Relaxed structures from a DFT study of an adlayer of SiF on W(110)

They can include metastable forms and reference structures, such as a clean host or a free molecule. Learned potentials proposed many of the starting structures, and made any amorphous part.

A slab (F15Si15W64), relaxed in rev-vdW-DF2 with the first 32 atoms held:
94
Lattice="10.9878 0 0 -3.6626 10.3594 0 0 0 22.5" pbc="T T F"
W 0 0 6
W 2.747 0 6
W 5.494 0 6
W 8.241 0 6
W -0.916 2.59 6
W 1.831 2.59 6
W 4.578 2.59 6
W 7.325 2.59 6
W -1.831 5.18 6
W 0.916 5.18 6
W 3.663 5.18 6
W 6.41 5.18 6
W -2.747 7.769 6
W 0 7.769 6
W 2.747 7.769 6
W 5.494 7.769 6
W 0.916 1.295 8.243
W 3.663 1.295 8.243
W 6.41 1.295 8.243
W 9.156 1.295 8.243
W 0 3.885 8.243
W 2.747 3.885 8.243
W 5.494 3.885 8.243
W 8.241 3.885 8.243
W -0.916 6.475 8.243
W 1.831 6.475 8.243
W 4.578 6.475 8.243
W 7.325 6.475 8.243
W -1.831 9.064 8.243
W 0.916 9.064 8.243
W 3.663 9.064 8.243
W 6.41 9.064 8.243
W 6.421 5.155 10.439
W -2.72 7.767 10.439
W 2.744 0 10.489
W 5.492 0.001 10.493
W 8.221 0.004 10.491
W 1.823 2.595 10.49
W 4.577 2.592 10.489
W 7.327 2.585 10.482
W 10.061 2.588 10.487
W -1.813 5.166 10.47
W 0.914 5.19 10.488
W 3.666 5.193 10.481
W 0.005 7.769 10.482
W 2.736 7.787 10.491
W 5.476 7.782 10.481
W 7.313 10.352 10.481
W 7.293 6.497 12.591
W 0.908 1.267 12.739
W 3.663 1.294 12.73
W 6.427 1.29 12.738
W 9.159 1.256 12.715
W 0.009 3.878 12.725
W 2.771 3.9 12.739
W 5.491 3.895 12.732
W 8.21 3.911 12.745
W 4.66 6.441 12.685
W -0.952 6.495 12.745
W 1.869 6.485 12.716
W 0.926 9.049 12.738
W 6.468 8.998 12.684
W -1.843 9.063 12.732
W 3.769 8.988 12.817
Si 6.721 5.17 14.53
Si -2.637 7.479 14.531
Si -0.498 2.267 14.589
Si 2.278 2.273 14.589
Si 5.056 2.256 14.596
Si 7.8 2.295 14.592
Si -1.412 4.884 14.599
Si 1.36 4.892 14.59
Si 4.103 4.926 14.645
Si 3.385 7.35 14.646
Si 0.435 7.418 14.592
Si 5.185 9.897 14.646
Si -3.276 10.029 14.644
Si -0.441 10.019 14.597
Si 2.353 9.99 14.584
F 6.73 5.172 16.134
F -2.634 7.47 16.135
F 4.999 2.242 16.194
F -0.51 2.322 16.191
F 2.236 2.302 16.187
F 7.717 2.339 16.191
F 4.051 4.74 16.241
F -1.454 4.913 16.2
F 1.303 4.885 16.191
F 0.366 7.482 16.191
F 3.308 7.49 16.243
F 5.03 9.922 16.243
F 2.288 10.037 16.182
F -3.119 10.14 16.241
F -0.447 10.077 16.194

A slab (F15Si15W64), relaxed in rev-vdW-DF2 with the first 32 atoms held:
94
Lattice="10.9878 0 0 -3.6626 10.3594 0 0 0 22.5" pbc="T T F"
W 0 0 6
W 2.747 0 6
W 5.494 0 6
W 8.241 0 6
W -0.916 2.59 6
W 1.831 2.59 6
W 4.578 2.59 6
W 7.325 2.59 6
W -1.831 5.18 6
W 0.916 5.18 6
W 3.663 5.18 6
W 6.41 5.18 6
W -2.747 7.769 6
W 0 7.769 6
W 2.747 7.769 6
W 5.494 7.769 6
W 0.916 1.295 8.243
W 3.663 1.295 8.243
W 6.41 1.295 8.243
W 9.156 1.295 8.243
W 0 3.885 8.243
W 2.747 3.885 8.243
W 5.494 3.885 8.243
W 8.241 3.885 8.243
W -0.916 6.475 8.243
W 1.831 6.475 8.243
W 4.578 6.475 8.243
W 7.325 6.475 8.243
W -1.831 9.064 8.243
W 0.916 9.064 8.243
W 3.663 9.064 8.243
W 6.41 9.064 8.243
W 7.343 2.594 10.449
W 1.834 10.341 10.449
W -0.003 0.011 10.482
W 1.822 2.6 10.491
W 4.567 2.598 10.478
W 10.06 2.609 10.483
W -1.832 5.181 10.493
W 0.904 5.188 10.503
W 3.65 5.185 10.491
W 6.425 5.163 10.471
W -2.748 7.771 10.49
W -0.002 7.769 10.494
W 2.725 7.774 10.483
W 5.482 7.769 10.483
W -0.895 10.35 10.471
W 4.583 10.356 10.466
W 6.347 1.339 12.594
W 0.958 1.29 12.658
W 3.658 1.303 12.705
W 9.137 1.3 12.717
W 5.485 3.886 12.705
W 4.597 6.435 12.658
W -0.902 6.465 12.722
W 7.284 6.494 12.747
W -1.863 9.097 12.748
W 3.652 9.081 12.718
W 6.414 9.062 12.744
W 0.062 3.811 12.783
W 2.835 3.822 12.777
W 8.228 3.893 12.754
W 1.922 6.44 12.784
W 0.904 9.074 12.754
Si 7.489 2.263 14.523
Si 2.195 10.311 14.523
Si -0.407 2.159 14.619
Si -1.305 4.821 14.593
Si 1.502 4.765 14.625
Si 6.849 4.885 14.63
Si -2.265 7.429 14.583
Si 0.513 7.394 14.593
Si 3.324 7.432 14.619
Si 5.821 7.444 14.639
Si -0.491 10.045 14.63
Si 4.983 10.073 14.602
Si -3.247 10.16 14.639
Si 3.135 2.254 14.973
Si 4.417 4.057 14.974
F 2.025 2.081 16.146
F 7.426 2.314 16.125
F 4.21 5.163 16.145
F 2.127 10.35 16.125
F -0.687 2.317 16.19
F 1.454 4.8 16.224
F -1.323 4.912 16.189
F 6.978 4.979 16.23
F 0.422 7.38 16.189
F -2.305 7.457 16.177
F 6.006 7.541 16.23
F 3.081 7.641 16.191
F -0.536 9.891 16.23
F -3.276 9.953 16.231
F 4.932 10.109 16.203

A slab (F15Si15W64), relaxed in rev-vdW-DF2 with the first 32 atoms held:
94
Lattice="10.9878 0 0 -3.6626 10.3594 0 0 0 22.5" pbc="T T F"
W 0 0 6
W 2.747 0 6
W 5.494 0 6
W 8.241 0 6
W -0.916 2.59 6
W 1.831 2.59 6
W 4.578 2.59 6
W 7.325 2.59 6
W -1.831 5.18 6
W 0.916 5.18 6
W 3.663 5.18 6
W 6.41 5.18 6
W -2.747 7.769 6
W 0 7.769 6
W 2.747 7.769 6
W 5.494 7.769 6
W 0.916 1.295 8.243
W 3.663 1.295 8.243
W 6.41 1.295 8.243
W 9.156 1.295 8.243
W 0 3.885 8.243
W 2.747 3.885 8.243
W 5.494 3.885 8.243
W 8.241 3.885 8.243
W -0.916 6.475 8.243
W 1.831 6.475 8.243
W 4.578 6.475 8.243
W 7.325 6.475 8.243
W -1.831 9.064 8.243
W 0.916 9.064 8.243
W 3.663 9.064 8.243
W 6.41 9.064 8.243
W 2.751 0.007 10.493
W -0.925 2.614 10.461
W 1.813 2.614 10.477
W 4.573 2.582 10.492
W 7.312 2.596 10.479
W -1.831 5.187 10.502
W 0.903 5.177 10.464
W 3.664 5.16 10.492
W 6.401 5.158 10.475
W -2.737 7.792 10.475
W -0.003 7.788 10.495
W 2.759 7.77 10.463
W 5.491 7.763 10.497
W 1.848 10.333 10.476
W 4.584 10.338 10.458
W -3.649 10.357 10.477
W 3.661 1.293 12.617
W 9.153 1.296 12.616
W 1.836 6.476 12.623
W 7.322 6.486 12.623
W 0.904 1.32 12.698
W 6.416 1.269 12.694
W -0.011 3.869 12.747
W -0.888 6.459 12.744
W 4.56 6.481 12.744
W 3.678 9.078 12.742
W 2.705 3.847 12.796
W 5.396 3.888 12.794
W 8.188 3.887 12.795
W -1.736 9.054 12.801
W 0.959 9.098 12.795
W 6.456 9.075 12.774
Si 8.468 0.039 14.548
Si 1.1 5.265 14.545
Si 6.252 5.443 14.543
Si 2.606 7.672 14.543
Si 9.844 2.533 14.551
Si 6.8 2.73 14.613
Si -1.572 5.042 14.645
Si -2.526 7.461 14.551
Si 5.295 7.884 14.627
Si -3.138 10.199 14.61
Si 5.4 0.303 14.731
Si 1.926 2.276 14.736
Si 4.067 3.477 14.958
Si -0.398 9.473 14.957
Si 3.665 1.296 15.98
F 8.584 0.134 16.135
F 9.731 2.422 16.137
F 1.202 2.798 16.109
F 6.467 5.335 16.125
F 1.084 5.388 16.132
F 2.624 7.561 16.131
F 8.215 7.583 16.128
F 2.458 10.152 16.11
F 6.956 2.66 16.206
F 3.919 4.551 16.167
F -1.671 5.041 16.245
F 5.395 7.882 16.226
F -0.245 8.403 16.17
F -3.292 10.262 16.204
F 3.668 1.293 17.582

A slab (F16Si16W64), relaxed in rev-vdW-DF2 with the first 32 atoms held:
96
Lattice="10.9878 0 0 -3.6626 10.3594 0 0 0 22.5" pbc="T T F"
W 0 0 6
W 2.747 0 6
W 5.494 0 6
W 8.241 0 6
W -0.916 2.59 6
W 1.831 2.59 6
W 4.578 2.59 6
W 7.325 2.59 6
W -1.831 5.18 6
W 0.916 5.18 6
W 3.663 5.18 6
W 6.41 5.18 6
W -2.747 7.769 6
W 0 7.769 6
W 2.747 7.769 6
W 5.494 7.769 6
W 0.916 1.295 8.243
W 3.663 1.295 8.243
W 6.41 1.295 8.243
W 9.156 1.295 8.243
W 0 3.885 8.243
W 2.747 3.885 8.243
W 5.494 3.885 8.243
W 8.241 3.885 8.243
W -0.916 6.475 8.243
W 1.831 6.475 8.243
W 4.578 6.475 8.243
W 7.325 6.475 8.243
W -1.831 9.064 8.243
W 0.916 9.064 8.243
W 3.663 9.064 8.243
W 6.41 9.064 8.243
W 2.742 0.003 10.479
W 5.489 0.003 10.479
W 8.235 0.004 10.48
W 10.982 0.004 10.479
W 1.825 2.593 10.479
W 4.573 2.593 10.479
W 7.32 2.594 10.479
W 10.067 2.593 10.479
W 0.91 5.183 10.479
W 3.657 5.183 10.479
W 6.404 5.183 10.479
W 9.151 5.183 10.479
W -0.005 7.773 10.479
W 2.741 7.773 10.479
W 5.488 7.773 10.479
W 8.235 7.773 10.479
W 0.919 1.292 12.719
W 3.665 1.293 12.717
W 6.412 1.293 12.719
W 9.16 1.293 12.718
W 0.003 3.882 12.718
W 2.75 3.882 12.718
W 5.496 3.882 12.717
W 8.243 3.883 12.718
W -0.915 6.473 12.719
W 1.834 6.472 12.718
W 4.581 6.472 12.718
W 7.327 6.472 12.716
W -1.829 9.062 12.717
W 0.918 9.062 12.719
W 3.665 9.062 12.718
W 6.412 9.062 12.719
Si -0.443 2.256 14.595
Si 2.303 2.257 14.596
Si 5.049 2.257 14.595
Si 7.797 2.257 14.595
Si -1.359 4.845 14.595
Si 1.386 4.846 14.595
Si 4.133 4.845 14.595
Si 6.88 4.846 14.594
Si -2.279 7.437 14.595
Si 0.47 7.435 14.594
Si 3.217 7.435 14.595
Si 5.965 7.435 14.595
Si -3.193 10.025 14.595
Si -0.445 10.026 14.594
Si 2.303 10.025 14.595
Si 5.047 10.027 14.595
F -0.479 2.281 16.198
F 2.267 2.282 16.198
F 5.014 2.28 16.198
F 7.762 2.282 16.198
F -1.395 4.87 16.197
F 1.351 4.87 16.198
F 4.098 4.87 16.198
F 6.846 4.871 16.197
F -2.312 7.461 16.197
F 0.435 7.46 16.197
F 3.182 7.461 16.197
F 5.928 7.462 16.198
F -3.228 10.051 16.198
F -0.481 10.052 16.197
F 2.266 10.051 16.198
F 5.013 10.052 16.197

A slab (F16Si16W64), relaxed in rev-vdW-DF2 with the first 32 atoms held:
96
Lattice="10.9878 0 0 -3.6626 10.3594 0 0 0 22.5" pbc="T T F"
W 0 0 6
W 2.747 0 6
W 5.494 0 6
W 8.241 0 6
W -0.916 2.59 6
W 1.831 2.59 6
W 4.578 2.59 6
W 7.325 2.59 6
W -1.831 5.18 6
W 0.916 5.18 6
W 3.663 5.18 6
W 6.41 5.18 6
W -2.747 7.769 6
W 0 7.769 6
W 2.747 7.769 6
W 5.494 7.769 6
W 0.916 1.295 8.243
W 3.663 1.295 8.243
W 6.41 1.295 8.243
W 9.156 1.295 8.243
W 0 3.885 8.243
W 2.747 3.885 8.243
W 5.494 3.885 8.243
W 8.241 3.885 8.243
W -0.916 6.475 8.243
W 1.831 6.475 8.243
W 4.578 6.475 8.243
W 7.325 6.475 8.243
W -1.831 9.064 8.243
W 0.916 9.064 8.243
W 3.663 9.064 8.243
W 6.41 9.064 8.243
W 0.011 -0.001 10.477
W 8.225 0.015 10.467
W 1.836 2.579 10.477
W 4.596 2.568 10.481
W 7.322 2.604 10.492
W 10.054 2.603 10.474
W 0.896 5.19 10.467
W 3.668 5.166 10.48
W 6.422 5.171 10.486
W 9.142 5.178 10.492
W -2.721 7.761 10.481
W 0.003 7.768 10.482
W 2.748 7.769 10.479
W 5.508 7.769 10.48
W -0.885 10.338 10.479
W 1.835 10.357 10.482
W 0.918 1.294 12.672
W 3.619 1.35 12.747
W 6.43 1.269 12.748
W 9.199 1.283 12.697
W 0.026 3.848 12.697
W 2.694 3.886 12.675
W 5.468 3.886 12.704
W 1.873 6.449 12.709
W -0.884 6.464 12.748
W 4.573 6.477 12.736
W 7.315 6.498 12.705
W 3.701 9.034 12.708
W -1.896 9.087 12.747
W 0.906 9.072 12.733
W 6.391 9.114 12.676
W 8.299 3.843 12.862
Si 2.302 0.315 14.598
Si 7.826 0.264 14.57
Si 5.008 0.358 14.586
Si 6.761 2.887 14.613
Si 4.006 3 14.612
Si 3.233 5.42 14.621
Si 0.527 5.483 14.571
Si 5.983 5.48 14.573
Si 8.688 5.613 14.613
Si -0.498 8.108 14.586
Si 2.273 8.105 14.569
Si 5.124 8.092 14.62
Si 7.665 8.173 14.611
Si 10.489 0.835 14.787
Si 0.876 2.78 14.787
Si 9.513 2.985 14.885
F 10.486 0.092 16.214
F 2.288 0.325 16.201
F 5.057 0.287 16.184
F 7.804 0.285 16.174
F 4.129 2.846 16.201
F 6.702 2.782 16.207
F 1.577 3.031 16.212
F 6.04 5.441 16.175
F 0.5 5.495 16.174
F 3.258 5.563 16.22
F 8.767 5.703 16.207
F 4.999 8.022 16.219
F -0.416 8.086 16.184
F 2.314 8.077 16.166
F 7.85 8.108 16.201
F 9.216 3.196 16.46
